Relaxed structures: Ccce AuSn4(010) on P21/m Ta2Se3(10-1)

3 cells of AuSn4(010) on 4 of Ta2Se3(10-1), with [100] along [010]; the film is strained by +4.5% and +1.4% in the plane and −3.4% along its normal. The learned potential PET-MAD placed the film on the substrate, for up to three pairs of terminations. DFT then relaxed up to 6 Å on each side of the interface, with the rest of the substrate held and the rest of the film rigid, and the same atoms of each slab alone.

The interface (12 Au, 48 Se, 48 Sn and 32 Ta atoms), relaxed in r2SCAN+rVV10:
140
Lattice="6.8299 0 0 0 19.824 0 0 0 34.56" pbc="T T F"
Se 2.565 6.409 6.627
Se 5.98 6.409 6.627
Se 2.565 16.321 6.627
Se 5.98 16.321 6.627
Se 0.859 9.642 6.758
Se 4.274 9.642 6.758
Se 0.859 19.554 6.758
Se 4.274 19.554 6.758
Se 0.859 3.419 7.053
Se 4.274 3.419 7.053
Se 0.859 13.331 7.053
Se 4.274 13.331 7.053
Ta 2.567 1.585 7.574
Ta 5.982 1.585 7.574
Ta 2.567 11.497 7.574
Ta 5.982 11.497 7.574
Ta 2.563 8.292 8.341
Ta 5.978 8.292 8.341
Ta 2.563 18.204 8.341
Ta 5.978 18.204 8.341
Ta 0.856 5.808 8.452
Ta 4.271 5.808 8.452
Ta 0.856 15.72 8.452
Ta 4.271 15.72 8.452
Ta 0.857 2.616 9.591
Ta 4.272 2.616 9.591
Ta 0.857 12.528 9.591
Ta 4.272 12.528 9.591
Se 2.566 0.7 9.918
Se 5.981 0.7 9.918
Se 2.566 10.612 9.918
Se 5.981 10.612 9.918
Se 0.856 7.702 10.126
Se 4.27 7.702 10.126
Se 0.856 17.614 10.126
Se 4.27 17.614 10.126
Se 2.566 4.604 10.227
Se 5.981 4.604 10.227
Se 2.566 14.516 10.227
Se 5.981 14.516 10.227
Se 0.858 2.512 12.481
Se 4.272 12.425 12.465
Se 4.273 2.473 12.585
Se 0.86 12.387 12.567
Se 5.992 9.237 12.725
Se 2.564 9.253 12.699
Se 5.985 19.169 12.708
Se 2.579 19.171 12.754
Se 0.861 6.304 12.939
Se 0.861 16.236 12.947
Se 4.278 16.234 12.922
Se 4.273 6.308 12.969
Ta 2.565 4.429 13.293
Ta 5.984 4.433 13.304
Ta 2.573 14.357 13.276
Ta 5.983 14.358 13.262
Ta 2.347 1.321 14.325
Ta 6.194 1.287 14.319
Ta 2.783 11.2 14.304
Ta 5.764 11.213 14.284
Ta 0.893 8.565 14.5
Ta 4.256 8.63 14.502
Ta 0.839 18.54 14.519
Ta 4.317 18.483 14.513
Ta 4.271 15.372 15.322
Ta 4.28 5.429 15.386
Ta 0.855 5.47 15.355
Ta 0.858 15.337 15.361
Se 5.948 13.475 15.713
Se 2.545 3.588 15.773
Se 6.005 3.575 15.785
Se 2.594 13.492 15.757
Se 4.279 0.669 15.995
Se 0.86 10.569 15.977
Se 2.569 7.352 16.142
Se 5.992 7.389 16.109
Se 2.577 17.273 16.109
Se 5.98 17.254 16.144
Se 4.287 10.462 16.229
Se 0.864 0.552 16.251
Sn 0.636 14.822 18.361
Sn 4.465 5.434 18.542
Sn 0.645 5.419 18.749
Sn 4.507 14.902 18.882
Sn 4.47 1.621 19.075
Au 2.587 3.551 19.145
Au 2.505 10.136 19.073
Sn 0.625 12.04 19.227
Sn 0.608 1.661 19.271
Sn 4.389 8.244 19.333
Sn 4.481 12.004 19.268
Au 2.459 16.626 19.287
Sn 0.59 18.552 19.337
Sn 0.531 8.301 19.366
Sn 4.475 18.541 19.414
Sn 3.702 4.623 21.812
Sn 0.352 5.771 21.822
Sn 4.854 14.52 21.854
Sn 1.443 15.68 21.908
Sn 4.843 1.345 22.03
Sn 1.435 2.492 22.047
Sn 4.952 7.853 22.126
Sn 1.478 9.104 22.079
Sn 3.716 11.239 22.071
Sn 0.235 12.453 22.068
Sn 3.656 17.812 22.129
Sn 0.195 19.061 22.147
Au 2.571 0.246 23.493
Au 5.987 3.552 23.536
Au 2.571 6.854 23.493
Au 5.987 10.16 23.536
Au 2.571 13.462 23.493
Au 5.987 16.768 23.536
Sn 0.292 1.313 24.983
Sn 3.674 2.499 24.972
Sn 1.471 4.612 24.979
Sn 4.856 5.799 24.984
Sn 0.292 7.921 24.983
Sn 3.674 9.107 24.972
Sn 1.471 11.22 24.979
Sn 4.856 12.407 24.984
Sn 0.292 14.529 24.983
Sn 3.674 15.715 24.972
Sn 1.471 17.828 24.979
Sn 4.856 19.015 24.984
Sn 1.099 2.084 27.784
Sn 4.038 2.079 27.849
Sn 4.04 5.001 27.781
Sn 1.099 8.692 27.784
Sn 4.038 8.687 27.849
Sn 4.04 11.609 27.781
Sn 1.099 15.3 27.784
Sn 4.038 15.295 27.849
Sn 4.04 18.217 27.781
Sn 1.105 5.004 27.858
Sn 1.105 11.612 27.858
Sn 1.105 18.22 27.858
Au 5.984 0.238 28.079
Au 5.984 6.846 28.079
Au 5.984 13.454 28.079

The strained slab of Ccce AuSn4(010) alone (12 Au and 48 Sn atoms), relaxed in r2SCAN+rVV10:
60
Lattice="6.8299 0 0 0 19.824 0 0 0 22.4" pbc="T T F"
Au 2.568 3.571 6.548
Au 2.567 10.179 6.547
Au 2.566 16.787 6.548
Sn 0.637 1.72 6.935
Sn 4.494 1.727 6.851
Sn 0.642 5.414 6.853
Sn 4.5 5.422 6.937
Sn 0.637 8.327 6.935
Sn 4.494 8.336 6.851
Sn 0.641 12.022 6.853
Sn 4.498 12.03 6.937
Sn 0.635 14.935 6.936
Sn 4.492 14.944 6.851
Sn 0.64 18.63 6.853
Sn 4.497 18.638 6.937
Sn 4.877 1.34 9.718
Sn 1.441 2.498 9.717
Sn 3.694 4.655 9.719
Sn 0.258 5.812 9.718
Sn 4.877 7.948 9.718
Sn 1.44 9.106 9.717
Sn 3.694 11.262 9.719
Sn 0.258 12.42 9.718
Sn 4.877 14.556 9.718
Sn 1.441 15.714 9.716
Sn 3.694 17.871 9.719
Sn 0.258 19.028 9.718
Au 2.566 0.27 11.189
Au 5.982 3.576 11.232
Au 2.566 6.878 11.189
Au 5.982 10.184 11.232
Au 2.566 13.486 11.189
Au 5.982 16.792 11.232
Sn 0.287 1.338 12.679
Sn 3.669 2.523 12.668
Sn 1.466 4.636 12.675
Sn 4.851 5.823 12.68
Sn 0.287 7.946 12.679
Sn 3.669 9.131 12.668
Sn 1.466 11.244 12.675
Sn 4.851 12.431 12.68
Sn 0.287 14.554 12.679
Sn 3.669 15.739 12.668
Sn 1.466 17.852 12.675
Sn 4.851 19.039 12.68
Sn 1.094 2.108 15.479
Sn 4.033 2.104 15.546
Sn 4.034 5.025 15.477
Sn 1.094 8.716 15.479
Sn 4.033 8.712 15.546
Sn 4.034 11.633 15.477
Sn 1.094 15.324 15.479
Sn 4.033 15.32 15.546
Sn 4.034 18.241 15.477
Sn 1.1 5.028 15.554
Sn 1.1 11.636 15.554
Sn 1.1 18.244 15.554
Au 5.979 0.263 15.775
Au 5.979 6.871 15.775
Au 5.979 13.479 15.775
